Relaxed surfaces of TiPbSnO6 (P21/c)

Miller indices refer to the conventional cell with roughly a = 5.2 Å, b = 14.3 Å, c = 5.7 Å, beta = 90.2°. A slab's termination, or an adsorbate's site, needn't be the most stable one. Unless it was free, the lattice is the bulk crystal's, which may come from another functional.

A (131) slab (96 O, 16 Pb, 16 Sn and 16 Ti atoms), relaxed in r2SCAN+rVV10:
144
Lattice="7.6786 0 0 2.7232 18.3692 0 0 0 26.5575" pbc="T T F"
O 2.307 11.207 7.404
O 6.347 5.082 7.544
O 4.113 1.185 7.779
O 5.657 17.087 7.849
O 3.367 4.434 7.914
O 7.361 7.747 7.936
O 3.548 13.794 7.935
O 6.628 10.403 7.954
O 2.878 16.575 8.101
O 8.119 13.526 8.274
Pb 2.72 2.564 8.516
Pb 7.997 5.792 8.545
O 1.118 0.973 8.597
O 0.757 3.589 8.608
O 4.577 7.314 8.555
Ti 6.06 8.756 8.559
Sn 3.836 11.875 8.552
Sn 9.692 14.854 8.634
Pb 8.349 11.336 8.682
O 7.943 16.109 8.699
Ti 7.117 17.983 8.664
O 4.181 9.784 8.825
Sn 4.886 5.285 8.909
Ti 4.204 17.411 8.924
Pb 6.379 14.648 8.991
Sn 7.142 2.148 9.155
Ti 3.044 8.342 9.26
O 6.122 0.412 9.416
O 2.033 6.601 9.408
O 5.589 12.626 9.371
O 5.472 3.264 9.539
O 1.507 9.363 9.62
O 4.763 15.637 9.861
O 2.434 12.158 9.953
O 6.023 18.144 10.1
O 6.589 5.772 10.243
O 6.457 8.763 10.385
O 2.86 2.603 10.659
O 9.84 14.912 10.663
O 3.918 5.225 10.79
O 7.661 11.284 10.808
O 3.452 17.337 10.837
O 3.414 7.992 11.013
O 7.126 14.213 11.046
O 7.607 2.063 11.118
Sn 8.225 9.336 11.418
O 4.695 11.029 11.43
Pb 6.783 0.037 11.533
Ti 2.477 6.215 11.472
Sn 6.148 12.467 11.479
Pb 4.709 3.246 11.583
O 1.19 4.828 11.622
Ti 3.891 15.497 11.585
O 7.983 16.844 11.744
O 8.467 7.312 11.814
O 4.418 13.692 11.807
O 4.995 1.182 12.028
Ti 7.111 5.902 12.004
Pb 5.019 9.02 11.974
Pb 2.866 12.13 11.97
Sn 1.496 2.873 12.14
Ti 8.51 15.048 12.061
Sn 6.296 18.085 12.094
O 2.125 10.128 12.434
O 5.302 16.347 12.545
O 1.995 0.887 12.638
O 6.255 4.209 12.569
O 5.708 6.986 12.654
O 8.939 13.191 12.762
O 6.851 9.655 12.905
O 2.552 15.629 13.027
O 3.213 3.401 13.266
O 2.978 6.332 13.292
O 6.361 12.473 13.531
O 7.018 0.078 13.653
O 7.653 14.911 13.795
O 0.482 2.747 13.903
O 4.195 8.846 13.92
O 7.614 5.524 13.988
O 3.612 11.756 14.012
O 6.789 17.974 14.123
Sn 4.694 6.86 14.418
O 8.874 8.551 14.53
Sn 2.618 10.017 14.463
Ti 8.082 13.054 14.496
Pb 1.171 0.712 14.584
Ti 6.758 3.831 14.553
Pb 6.048 15.972 14.588
O 5.402 2.421 14.744
O 8.61 11.259 14.813
O 4.495 14.411 14.75
O 5 4.905 14.935
Pb 1.481 6.486 14.975
Pb 7.086 9.696 15.025
Ti 5.023 12.605 14.973
Sn 5.644 0.397 15.139
Ti 3.713 3.518 15.085
Sn 2.765 15.635 15.078
O 4.218 17.073 15.127
O 6.262 7.67 15.439
O 2.777 1.74 15.545
O 9.466 13.89 15.512
O 5.462 10.765 15.721
O 8.931 16.818 15.749
O 2.272 4.508 15.768
O 3.331 7.13 15.899
O 6.752 13.19 15.894
O 7.412 0.97 16.173
O 7.28 3.961 16.315
O 2.891 9.958 16.457
O 6.48 15.944 16.605
O 4.15 12.465 16.696
O 4.683 0.37 16.938
O 8.397 6.469 17.018
O 7.747 9.321 17.142
O 4.157 3.132 17.15
O 3.324 15.476 17.187
Ti 3.146 1.391 17.297
Sn 6.727 7.585 17.403
Sn 1.304 4.448 17.649
Ti 4.71 10.691 17.633
Pb 2.535 13.454 17.567
O 4.732 18.318 17.732
O 5.434 6.144 17.95
Ti 1.796 10.119 17.893
O 8.649 11.993 17.859
Sn 6.901 13.248 17.924
Pb 8.243 16.766 17.876
Ti 7.809 0.977 17.999
O 1.614 2.419 18.002
Pb 5.872 3.941 18.012
Pb 3.471 7.169 18.041
O 5.072 8.759 17.961
Sn 5.078 16.227 18.006
O 8.474 14.576 18.284
O 6.036 11.527 18.456
O 6.508 1.986 18.621
O 2.823 5.299 18.644
O 5.365 14.308 18.622
O 9.964 17.699 18.603
O 3.257 11.015 18.709
O 2.078 8.548 18.778
O 7.522 4.651 19.013
O 6.607 16.895 19.154

A (131) slab (96 O, 16 Pb, 16 Sn and 16 Ti atoms), relaxed in r2SCAN+rVV10:
144
Lattice="7.6786 0 0 2.7232 18.3692 0 0 0 26.8134" pbc="T T F"
O 6.873 0.14 7.54
O 6.393 16.207 7.602
O 4.236 0.64 7.809
O 8.556 6.05 7.975
O 4.049 12.118 7.966
O 3.109 9.486 8.113
O 3.49 15.451 8.064
O 8.023 9.024 8.216
O 3.441 3.368 8.276
Pb 8.056 17.14 8.314
O 5.507 6.11 8.359
O 1.143 2.431 8.525
O 8.455 14.569 8.585
Ti 3.012 1.439 8.667
Pb 2.723 13.628 8.676
Sn 7.181 7.299 8.801
O 5.488 8.712 8.847
O 8.848 11.885 8.769
O 4.481 18.318 8.778
Ti 7.684 0.821 8.947
Sn 1.55 4.378 8.934
Ti 4.526 10.658 8.874
Pb 5.345 4.078 9.046
Pb 3.8 7.519 9.126
Ti 1.536 10.005 9.1
Sn 4.998 16.304 9.082
Sn 7.218 13.177 9.29
O 6.209 2.128 9.631
O 3.072 5.549 9.612
O 6.178 11.442 9.571
O 5.551 14.293 9.688
O 9.509 17.589 9.764
O 7.403 4.707 9.897
O 2.047 8.219 10.068
O 3.365 10.735 10.273
O 6.642 16.901 10.282
O 3.618 1.494 10.44
O 7.182 7.45 10.821
O 2.883 13.615 10.811
O 8.396 9.96 10.949
O 3.939 16.27 10.928
O 0.465 0.713 11.024
O 4.912 4.031 11.112
O 1.93 3.766 11.222
O 4.427 6.992 11.227
O 7.692 13.088 11.25
Sn 5.42 1.956 11.537
Ti 10.158 17.286 11.553
Sn 3.393 5.257 11.679
Ti 1.24 8.196 11.757
Pb 6.882 11.125 11.768
Pb 4.724 14.309 11.751
O 8.858 15.89 11.811
O 5.336 9.562 11.901
O 5.662 0.015 12.035
Pb 2.107 1.63 11.964
Pb 7.734 4.806 11.989
O 1.649 6.338 12.008
Ti 7.089 16.94 12.057
Ti 5.823 7.767 12.193
O 5.06 12.231 12.17
Sn 3.627 10.791 12.272
Sn 9.203 13.957 12.319
O 7.016 2.826 12.512
O 6.316 15.248 12.659
O 5.643 18.029 12.716
O 2.592 9.07 12.763
O 2.027 11.922 12.818
O 3.962 2.337 12.947
O 6.221 5.896 12.904
O 7.529 8.361 13.142
O 3.246 14.436 13.381
O 2.945 17.436 13.433
O 3.617 5.141 13.672
O 4.925 7.607 13.909
O 7.184 11.166 13.867
O 1.441 1.581 13.996
O 0.876 4.433 14.05
O 8.226 13.843 14.098
O 7.553 16.624 14.155
O 4.13 10.677 14.301
Sn 7.519 2.712 14.541
Sn 4.666 17.915 14.494
O 6.086 1.272 14.644
Ti 5.323 5.735 14.621
O 1.818 7.164 14.806
Pb 3.412 8.697 14.824
Pb 9.039 11.872 14.85
O 5.483 13.488 14.778
Ti 6.78 14.932 14.756
O 5.81 3.941 14.912
Pb 4.264 2.378 15.045
O 5.011 15.982 15.003
Ti 2.227 5.307 15.056
Sn 7.753 8.246 15.134
Pb 9.145 17.563 15.063
Sn 5.726 11.546 15.276
Ti 3.711 14.586 15.26
O 3.454 0.415 15.564
O 6.719 6.511 15.587
O 1.537 9.736 15.592
O 6.234 9.472 15.701
O 3.002 12.79 15.79
O 2.75 3.543 15.864
O 9.93 15.602 15.885
O 3.964 6.053 15.992
O 3.308 18.257 16.002
O 7.528 12.008 16.374
O 7.781 2.768 16.54
O 7.227 14.971 16.531
O 1.42 5.284 16.745
O 3.743 8.795 16.916
O 4.36 14.283 17.049
O 8.318 17.579 17.126
O 4.968 2.061 17.242
O 8.074 7.954 17.201
O 4.936 11.375 17.183
Sn 3.927 0.326 17.524
Ti 1.931 3.498 17.713
Pb 7.345 5.984 17.687
Sn 8.871 15.568 17.732
Pb 5.801 9.424 17.767
Ti 6.619 2.844 17.939
Sn 1.917 9.125 17.879
Ti 3.462 12.681 17.867
O 2.298 1.618 18.044
O 5.658 4.79 17.966
Sn 3.965 6.204 18.012
O 9.388 13.553 18.036
Ti 8.134 12.063 18.146
Pb 3.467 18.244 18.137
O 5.414 17.303 18.228
O 2.324 11.071 18.288
O 5.639 7.392 18.454
O 7.705 10.134 18.538
Pb 5.813 14.732 18.499
O 3.123 4.479 18.598
O 8.037 4.016 18.7
O 2.7 16.421 18.75
O 7.097 1.385 18.847
O 2.59 7.453 18.838
O 6.91 12.863 19.005
O 7.476 15.665 19.211
O 4.273 13.363 19.273

A (13-1) slab (96 O, 16 Pb, 16 Sn and 16 Ti atoms), relaxed in r2SCAN+rVV10:
144
Lattice="7.7556 0 0 -2.7728 18.2969 0 0 0 26.4201" pbc="T T F"
O 3.103 7.491 7.354
O 1.643 10.112 7.636
O 6.328 0.978 7.662
O -0.434 13.549 7.657
O 1.883 0.544 7.779
O -1.669 15.939 7.838
O 5.613 3.764 8.04
O 6.066 6.569 8.024
O 2.339 12.959 7.989
O 4.929 9.656 8.329
O 0.653 3.6 8.42
Pb 1.389 8.122 8.388
Pb 3.262 11.114 8.449
Ti 6.826 5.01 8.525
O 5.18 12.302 8.524
Ti -1.927 14.285 8.53
O 1.245 15.711 8.454
O 0.962 5.957 8.634
Sn -0.264 17.153 8.596
Pb 0.329 1.524 8.745
Sn 4.902 1.995 8.701
Sn 4.506 7.622 8.753
Ti 0.956 13.699 8.811
O 4.245 0.023 8.95
Pb 3.084 16.863 8.957
Sn -1.273 10.845 9.068
Ti 2.183 4.6 9.218
O -0.393 9.004 9.259
O 3.192 2.881 9.38
O 4.076 14.952 9.4
O 3.672 5.703 9.495
O 0.35 11.885 9.689
O 4.813 17.838 9.676
O 2.836 8.436 9.938
O -0.794 14.378 9.947
O 6.255 2.047 10.207
O 6.625 5.063 10.372
O 3.066 11.201 10.587
O -0.55 17.114 10.595
O 5.271 7.584 10.674
O 1.795 13.636 10.766
O 1.305 1.439 10.892
O 1.738 4.331 10.974
O 5.808 10.587 10.973
O 2.583 16.538 11.037
Ti 2.694 2.526 11.413
Pb 4.714 5.614 11.43
O 0.646 7.224 11.39
Ti 1.301 11.844 11.404
Sn 3.392 14.699 11.427
Pb -0.896 8.722 11.462
O 4.058 1.212 11.554
O 4.754 13.163 11.632
Sn -2.258 17.843 11.593
O 0.944 9.942 11.688
O 4.455 3.568 11.783
Sn 0.165 5.318 11.918
Sn 2.336 8.452 11.893
Ti 5.85 2.201 11.992
Ti 4.341 11.316 12.01
Pb -1.149 14.327 11.994
O 5.077 15.867 11.997
Pb 0.992 17.49 12.023
O 3.104 6.609 12.345
O 6.721 0.497 12.479
O 7.244 3.366 12.488
O -0.113 12.474 12.52
O 3.927 9.455 12.675
O 0.458 15.492 12.694
O 6.237 6.004 12.938
O 2.641 11.898 12.869
O -0.892 18.009 13.148
O 2.365 2.682 13.272
O 2.992 14.687 13.482
O -1.168 8.793 13.551
O 1.015 5.2 13.726
O 5.302 11.236 13.745
O 5.28 1.897 13.941
O 1.587 8.218 13.9
O 1.985 17.326 13.932
O -1.631 14.083 14.075
Ti 6.152 0.194 14.428
Pb 0.481 3.201 14.397
O 4.152 4.824 14.423
Pb 2.622 6.365 14.426
Ti 4.888 9.376 14.41
Sn -0.862 12.239 14.527
Sn 1.308 15.374 14.503
O 4.774 17.123 14.637
O 0.529 10.749 14.732
Sn 3.731 2.849 14.828
O 4.475 7.529 14.788
O 0.188 1.182 14.866
Sn 5.837 5.993 14.993
Ti 0.172 8.848 15.016
Pb 2.37 11.969 14.958
O 0.828 13.468 15.03
Pb 4.515 15.077 14.99
Ti -1.22 18.166 15.007
O 6.646 4.154 15.383
O 3.421 10.105 15.447
O -0.265 16.361 15.446
O 2.941 0.956 15.528
O -0.322 7.055 15.654
O 3.958 13.108 15.746
O 2.023 3.577 15.825
O 6.163 9.49 15.833
O 2.604 15.628 16.048
O 5.747 0.348 16.213
O 2.267 6.314 16.474
O -1.362 12.256 16.482
O 4.416 2.853 16.744
O 1.123 8.806 16.731
O -2.199 14.989 16.925
O 5.153 5.739 17.02
O -1.719 17.811 17.04
O 1.867 11.688 17.161
Ti -0.71 16.092 17.203
Sn 2.746 9.846 17.352
O 0.001 2.371 17.47
Pb 6.145 3.828 17.463
Ti 0.517 6.993 17.609
Sn 7.1 0.399 17.719
Pb 3.917 0.871 17.675
Sn 4.723 13.069 17.667
Sn 1.738 3.539 17.824
O 0.511 14.735 17.786
Ti 3.4 6.406 17.89
O 4.049 8.389 17.896
Ti 2.403 15.681 17.895
O 0.228 4.98 17.966
Pb 5.967 9.577 17.971
Pb 0.084 12.569 18.032
O 0.82 17.091 18
O 4.3 11.035 18.091
O -0.866 7.732 18.431
O 3.163 14.123 18.396
O 3.616 16.928 18.38
O 2.363 1.85 18.641
O 3.142 4.753 18.582
O 5.674 1.416 18.758
O 1.907 7.143 18.763
O -0.17 10.579 18.784
O -1.63 13.201 19.067

A (031) slab (72 O, 12 Pb, 12 Sn and 12 Ti atoms), relaxed in r2SCAN+rVV10:
108
Lattice="5.1885 0 0 0.1718 22.2938 0 0 0 24.7172" pbc="T T F"
O 0.425 3.131 7.379
O 2.284 14.394 7.404
O 0.226 10.826 7.544
O 2.502 21.646 7.468
O 0.438 18.004 7.595
O 2.375 6.931 7.659
O 4.795 0.352 8.092
O 2.8 11.515 8.123
Pb 3.895 13.359 8.092
Sn 4.088 2.263 8.213
O 3.231 4.26 8.183
O 4.857 7.748 8.173
Pb 3.889 9.641 8.223
O 4.877 15.429 8.23
O 3.164 18.922 8.244
Sn 4.025 20.774 8.31
Ti 3.771 6.061 8.416
Ti 4.211 17.191 8.379
O 2.352 1.833 9.034
O 0.606 20.208 9.034
O 0.391 5.642 9.068
Ti 1.311 7.362 9.144
O 2.022 9.164 9.131
O 2.382 16.724 9.087
Ti 1.481 18.473 9.074
Pb 1.362 3.777 9.194
O 0.435 13.035 9.218
Sn 1.412 14.934 9.227
Pb 1.526 22.256 9.267
Sn 1.235 11.148 9.35
O 5.021 17.613 9.942
O 4.889 2.62 10.042
O 3.005 6.495 10.016
O 2.949 13.83 9.983
O 4.75 10.26 10.132
O 3.324 21.337 10.136
O 0.544 7.552 10.976
O 2.145 18.799 10.989
O 2.366 3.899 11.079
O 2.278 11.269 11.148
O 0.482 15.162 11.078
O 0.372 0.126 11.173
Sn 3.976 2.903 11.842
O 4.863 4.831 11.82
Sn 4.055 6.699 11.783
Ti 3.942 10.448 11.835
Pb 3.959 14.047 11.806
Pb 3.924 17.869 11.753
O 2.965 1.132 11.937
O 3.281 8.684 11.878
O 4.954 12.22 11.92
O 2.985 15.992 11.879
O 4.833 19.889 11.942
Ti 4.056 21.62 11.865
O 0.528 2.404 12.775
O 2.375 6.302 12.838
O 0.407 10.074 12.797
O 2.079 13.61 12.839
O 2.396 21.162 12.78
Ti 1.305 0.674 12.852
Pb 1.401 8.247 12.911
Ti 1.419 11.846 12.883
Sn 1.306 15.595 12.934
O 0.497 17.463 12.897
Sn 1.384 19.39 12.876
Pb 1.436 4.425 12.965
O 4.989 22.168 13.544
O 4.879 7.132 13.639
O 3.082 11.025 13.569
O 2.994 18.395 13.638
O 3.215 3.495 13.729
O 4.817 14.741 13.741
O 2.037 0.957 14.582
O 0.61 12.034 14.585
O 2.411 8.464 14.735
O 2.356 15.798 14.702
O 0.471 19.674 14.675
O 0.339 4.68 14.776
Sn 4.125 11.146 15.367
Pb 3.835 0.037 15.451
Sn 3.949 7.36 15.49
O 4.926 9.259 15.499
Pb 3.998 18.517 15.523
Ti 3.879 3.821 15.643
O 2.979 5.57 15.63
O 3.339 13.13 15.586
Ti 4.049 14.931 15.573
O 4.969 16.651 15.649
O 4.755 2.085 15.683
O 3.008 20.461 15.683
Ti 1.149 5.103 16.338
Ti 1.589 16.232 16.301
Sn 1.335 1.52 16.407
O 2.196 3.372 16.474
O 0.483 6.865 16.487
Pb 1.472 12.653 16.494
O 0.503 14.545 16.544
O 2.13 18.033 16.534
Sn 1.273 20.031 16.504
Pb 1.465 8.934 16.625
O 2.56 10.778 16.594
O 0.565 21.942 16.625
O 4.922 4.29 17.122
O 2.985 15.362 17.058
O 2.859 0.648 17.25
O 5.135 11.468 17.174
O 3.076 7.9 17.314
O 4.935 19.163 17.338

A (021) slab (72 O, 12 Pb, 12 Sn and 12 Ti atoms), relaxed in r2SCAN+rVV10:
108
Lattice="5.1885 0 0 0.1145 18.2718 0 0 0 28.0331" pbc="T T F"
O 0.817 3.052 7.01
O 2.765 8.478 7.588
O 2.245 11.647 7.637
O 4.775 17.901 7.616
Pb 0.682 1.228 7.844
O 1.673 6.013 7.929
Pb 3.708 10.269 8.053
Ti 1.601 4.287 8.245
O 3.147 3.41 8.529
O 0.315 15.067 8.517
O 4.763 12.369 8.667
Sn 1.361 7.819 8.82
O 0.405 9.73 8.809
O 2.262 0.525 9.094
Ti 4.097 14.044 9.081
O 3.035 15.847 9.262
O 4.779 7.04 9.396
Sn 1.305 11.665 9.473
Sn 4.01 17.585 9.487
O 2.279 13.508 9.738
O 4.857 1.335 9.834
O 0.572 4.034 9.766
O 2.829 10.411 10.008
Ti 1.38 15.223 10.04
Sn 3.974 3.178 10.32
O 0.577 17.003 10.369
O 2.28 7.693 10.631
O 4.916 14.218 10.705
O 3.2 5.032 10.826
Ti 3.992 6.828 10.963
Pb 1.353 0.6 11.146
O 2.341 2.458 11.306
O 0.415 11.5 11.346
O 3.359 17.869 11.487
O 4.912 8.467 11.637
Pb 3.89 10.272 11.812
Pb 1.395 4.391 11.853
O 0.389 6.181 11.983
O 2.051 15.172 11.972
O 4.875 3.083 12.197
O 2.886 12.161 12.278
Ti 1.413 7.871 12.5
Pb 3.813 14.023 12.471
O 2.023 9.633 12.765
O 3.014 6.928 12.941
O 0.34 0.415 12.952
O 4.73 16.001 13.125
Sn 1.264 11.566 13.338
Ti 3.968 17.696 13.302
O 2.436 4.105 13.644
O 0.386 13.432 13.56
O 4.733 10.596 13.822
O 2.984 1.176 13.888
Sn 1.273 15.323 13.946
Sn 4.031 2.949 14.088
O 2.319 17.096 14.145
O 0.57 7.676 14.211
O 2.867 14.167 14.389
O 4.917 4.84 14.473
Ti 1.335 0.576 14.731
Sn 4.039 6.706 14.695
O 0.574 2.271 14.908
O 2.289 11.344 15.092
O 4.963 17.857 15.081
O 3.28 8.639 15.268
Ti 3.89 10.4 15.533
Pb 1.49 4.249 15.562
O 2.417 6.111 15.755
O 0.428 15.189 15.836
O 4.914 12.09 16.05
O 3.252 3.099 16.061
Pb 1.413 8 16.221
Pb 3.908 13.88 16.18
O 0.391 9.805 16.396
O 1.944 0.402 16.546
O 4.888 6.771 16.687
O 2.962 15.814 16.727
Pb 3.95 17.672 16.887
Ti 1.311 11.444 17.07
O 2.103 13.24 17.207
O 0.387 4.054 17.328
O 3.023 10.579 17.402
O 4.726 1.269 17.664
Sn 1.329 15.094 17.713
Ti 3.923 3.049 17.993
O 2.474 7.861 18.025
O 0.446 16.937 18.199
O 3.024 4.764 18.295
O 4.731 14.238 18.267
Sn 1.293 0.687 18.547
Sn 3.998 6.607 18.56
O 0.524 11.232 18.637
O 2.268 2.425 18.771
O 3.041 17.746 18.939
Ti 1.206 4.228 18.952
O 4.898 8.542 19.224
Sn 3.942 10.453 19.213
O 0.54 5.903 19.367
O 4.988 3.205 19.516
O 2.156 14.862 19.504
Ti 3.702 13.984 19.788
Pb 1.595 8.002 19.98
O 3.63 12.259 20.104
Pb 4.621 17.044 20.19
O 0.528 0.37 20.417
O 3.058 6.625 20.396
O 2.538 9.794 20.446
O 4.486 15.219 21.024

A (001) slab (48 O, 8 Pb, 8 Sn and 8 Ti atoms), relaxed in r2SCAN+rVV10:
72
Lattice="5.1885 0 0 0 14.2596 0 0 0 25.205" pbc="T T F"
O 4.984 3.653 7.335
O 2.585 10.704 7.328
O 5.104 8.126 7.404
O 2.986 1.128 7.567
O 2.759 6.063 7.576
O 4.983 13.049 7.64
Pb 1.32 2.375 7.938
Ti 1.302 7.075 8.082
Sn 1.309 11.886 8.283
Pb 3.807 9.398 8.514
Sn 3.934 4.812 8.708
Ti 3.982 14.234 8.685
O 0.41 5.905 9.125
O 0.354 1.016 9.186
O 2.363 3.655 9.206
O 2.061 8.293 9.206
O 2.394 13.224 9.221
O 0.213 10.592 9.302
O 4.853 3.582 10.243
O 2.738 10.628 10.184
O 4.951 13.245 10.283
O 3.025 1.028 10.381
O 3.175 5.885 10.437
O 4.673 8.36 10.46
Ti 1.39 0.085 10.697
Sn 1.203 9.425 10.819
Pb 1.354 4.745 10.864
Pb 3.825 11.95 11.462
Sn 4.014 2.301 11.608
Ti 3.888 7.141 11.651
O 0.571 1.258 11.888
O 2 13.067 11.945
O 0.358 6.141 12.046
O 2.258 8.162 12.005
O 2.406 3.446 12.128
O 0.315 10.727 12.112
O 4.931 3.533 13.093
O 2.839 10.813 13.077
O 2.988 6.097 13.2
O 4.888 8.118 13.159
O 3.246 1.192 13.26
O 4.674 13.001 13.317
Ti 1.358 7.119 13.554
Sn 1.232 11.959 13.597
Pb 1.421 2.31 13.743
Pb 3.892 9.515 14.341
Sn 4.043 4.835 14.386
Ti 3.856 14.174 14.508
O 0.572 5.9 14.745
O 2.07 8.375 14.768
O 2.22 13.231 14.824
O 0.295 1.015 14.922
O 2.508 3.631 15.021
O 0.393 10.678 14.962
O 5.033 3.668 15.903
O 2.852 1.035 15.984
O 3.185 5.967 15.999
O 2.883 10.604 15.999
O 4.891 13.244 16.019
O 4.836 8.355 16.08
Ti 1.263 0.025 16.52
Sn 1.311 9.448 16.497
Pb 1.439 4.861 16.691
Sn 3.937 2.374 16.922
Ti 3.943 7.184 17.123
Pb 3.926 11.885 17.267
O 0.263 1.21 17.565
O 2.487 8.197 17.629
O 2.26 13.131 17.638
O 0.142 6.134 17.801
O 2.661 3.556 17.877
O 0.261 10.606 17.87

A (021) slab (72 O, 12 Pb, 12 Sn and 12 Ti atoms), relaxed in r2SCAN+rVV10:
108
Lattice="5.1885 0 0 0.1145 18.2718 0 0 0 28.013" pbc="T T F"
O 1.855 10.251 7.119
O 2.949 7.099 7.548
O 5.014 15.936 7.545
O 0.361 0.65 7.59
O 1.101 13.298 7.59
Sn 1.78 8.564 8.023
Ti 1.087 11.637 8.143
Sn 4.258 17.67 8.148
O 4.635 10.886 8.365
O 3.222 1.451 8.607
O 2.484 4.265 8.648
Pb 1.371 15.137 8.642
O 2.427 17.093 8.6
Ti 3.824 3.112 9.144
O 4.957 4.864 9.2
O 0.255 8.01 9.166
Pb 1.376 0.701 9.447
Pb 3.787 6.55 9.414
O 3.164 14.314 9.368
O 0.44 2.645 9.728
O 1.944 11.509 9.789
O 2.723 8.69 9.872
O 4.969 17.715 10.037
Ti 1.351 4.294 10.161
Pb 3.87 10.544 10.236
O 1.966 6.148 10.515
O 0.443 15.034 10.607
O 3.032 3.269 10.802
O 4.746 12.425 10.881
Ti 3.917 14.204 10.97
Sn 1.176 7.981 11.17
O 2.312 0.481 11.339
O 0.354 9.825 11.387
O 4.604 7.006 11.515
O 3.049 15.881 11.627
Sn 1.256 11.776 11.795
Sn 4.059 17.636 11.845
O 0.538 4.141 11.966
O 2.296 13.491 11.963
O 2.85 10.527 12.138
O 4.851 1.253 12.215
Ti 1.354 15.223 12.405
Sn 4.053 3.08 12.54
O 0.609 16.946 12.66
O 4.924 14.286 12.845
O 2.244 7.774 12.887
O 3.268 5.033 13.057
Ti 3.899 6.775 13.272
Pb 1.365 0.622 13.369
O 2.364 2.51 13.511
O 0.344 11.575 13.599
O 4.872 8.474 13.845
O 3.307 17.852 13.789
Pb 1.403 4.398 14.002
Pb 3.843 10.302 14.011
O 0.374 6.227 14.168
O 2.054 15.12 14.224
O 4.902 3.125 14.414
O 2.882 12.19 14.502
Pb 3.88 14.078 14.644
Ti 1.346 7.925 14.74
O 1.978 9.668 14.956
O 3.001 6.926 15.125
O 0.322 0.414 15.168
O 4.752 16.026 15.353
Sn 1.193 11.621 15.473
Ti 4.007 17.749 15.608
O 0.395 13.447 15.798
O 2.396 4.173 15.875
O 4.707 10.559 16.047
O 2.95 1.21 16.05
Sn 3.99 2.924 16.218
Sn 1.301 15.336 16.168
O 2.312 17.091 16.386
O 0.642 7.695 16.498
O 4.891 4.875 16.626
O 2.934 14.219 16.674
Sn 4.07 6.72 16.843
Ti 1.329 0.496 17.043
O 0.5 2.275 17.132
O 2.214 11.431 17.211
O 4.917 17.938 17.406
O 3.279 8.552 17.498
Pb 1.376 4.156 17.777
Ti 3.895 10.406 17.852
O 0.392 15.257 17.976
O 2.522 6.01 18.141
O 3.302 3.191 18.224
O 4.806 12.056 18.285
O 2.082 0.386 18.645
Pb 1.459 8.15 18.599
Pb 3.87 14 18.566
O 4.99 6.691 18.847
O 0.289 9.836 18.813
Ti 1.422 11.588 18.869
O 2.762 10.435 19.364
O 2.024 13.249 19.406
O 2.933 15.879 19.413
Pb 3.99 17.835 19.371
O 0.61 3.814 19.648
Ti 4.158 3.063 19.87
Sn 1.102 15.302 19.865
Sn 3.466 6.136 19.99
O 4.145 1.402 20.423
O 4.885 14.05 20.423
O 2.297 7.601 20.465
O 0.346 17.036 20.467
O 3.391 4.449 20.894

A (010) slab (24 O, 4 Pb, 4 Sn and 4 Ti atoms), relaxed in r2SCAN+rVV10 with the first 16 atoms held:
36
Lattice="5.1885 0 0 0.0573 5.7123 0 0 0 28.7778" pbc="T T F"
O 2.886 3.427 11.828
O 0.374 2.396 11.919
O 0.402 5.252 11.965
O 2.857 0.571 12.057
Sn 1.232 1.035 13.186
Pb 3.895 4.693 13.182
O 4.694 0.761 14.26
O 2.03 5.059 14.298
O 2.25 2.248 14.48
O 4.879 3.443 14.525
Ti 3.89 1.935 15.509
Ti 1.355 3.778 15.505
O 0.367 2.27 16.489
O 2.996 3.465 16.534
O 3.216 0.654 16.716
O 0.552 4.951 16.754
O 3.033 0.479 7.391
O 0.509 5.232 7.378
Ti 1.579 0.621 8.423
Ti 4.236 5.097 8.377
O 4.945 0.668 9.427
O 2.058 2.203 9.509
O 4.769 3.611 9.542
O 2.357 5.062 9.505
Pb 3.841 1.894 10.702
Sn 1.249 3.836 10.696
Pb 1.338 0.98 17.83
Sn 3.989 4.713 17.825
O 4.965 3.405 19.019
O 2.37 5.115 19.02
O 4.828 0.469 19.091
O 2.405 2.224 19.118
Sn 4.08 2.006 20.213
Pb 1.462 3.721 20.393
O 0.477 2.124 21.376
O 3.209 3.386 21.425

A (010) slab (48 O, 8 Pb, 8 Sn and 8 Ti atoms), relaxed in r2SCAN+rVV10:
72
Lattice="5.7126 0 0 -0.104 10.3765 0 0 0 29.005" pbc="T T F"
O 5.194 0.133 7.308
O 1.999 2.039 7.408
O 3.127 5.248 7.404
O 2.497 8.063 7.395
Pb 3.15 3.485 8.432
Pb 3.789 9.315 8.443
Sn 0.886 0.863 8.522
Sn 2.238 6.561 8.709
O 1.997 9.952 9.493
O 3.698 1.976 9.703
O 1.981 4.776 9.724
O 3.761 7.404 9.704
O 0.621 2.307 9.928
O 5.014 4.849 9.944
O 0.762 7.416 9.863
O 5.164 10.137 9.919
Ti 4.899 6.397 10.841
Ti 0.813 3.917 10.937
Ti 4.81 1.421 11.031
Ti 0.898 9.046 10.971
O 0.688 0.407 11.892
O 0.605 5.592 11.946
O 5.095 3.028 12.034
O 5.2 8.245 11.951
O 2.186 3.253 12.131
O 2.265 8.474 12.115
O 3.68 0.528 12.189
O 3.617 5.768 12.161
Pb 1.877 6.618 13.243
Pb 1.873 1.393 13.273
Sn 3.818 4.05 13.266
Sn 3.94 9.203 13.254
O 3.445 2.391 14.376
O 3.466 7.593 14.388
O 2.339 4.911 14.475
O 5.195 4.911 14.53
O 2.413 10.084 14.48
O 5.269 10.084 14.525
O 0.589 2.391 14.629
O 0.61 7.593 14.617
Pb 4.729 1.393 15.732
Sn 0.961 4.05 15.739
Pb 4.734 6.618 15.762
Sn 1.083 9.203 15.751
O 0.824 0.528 16.816
O 0.761 5.768 16.844
O 5.042 3.253 16.874
O 5.121 8.474 16.89
O 2.238 3.028 16.971
O 3.545 0.407 17.113
O 3.461 5.592 17.059
O 2.343 8.245 17.054
Ti 1.953 1.421 17.974
Ti 3.754 9.046 18.034
Ti 3.669 3.917 18.068
Ti 2.042 6.397 18.164
O 3.477 2.307 19.077
O 2.158 4.849 19.061
O 3.618 7.416 19.142
O 2.308 10.137 19.086
O 0.842 1.976 19.302
O 4.837 4.776 19.281
O 0.905 7.404 19.301
O 4.853 9.952 19.512
Sn 5.094 6.561 20.296
Sn 3.743 0.863 20.483
Pb 0.294 3.485 20.573
Pb 0.933 9.315 20.562
O 4.855 2.039 21.597
O 0.271 5.248 21.601
O 5.354 8.063 21.61
O 2.338 0.133 21.697
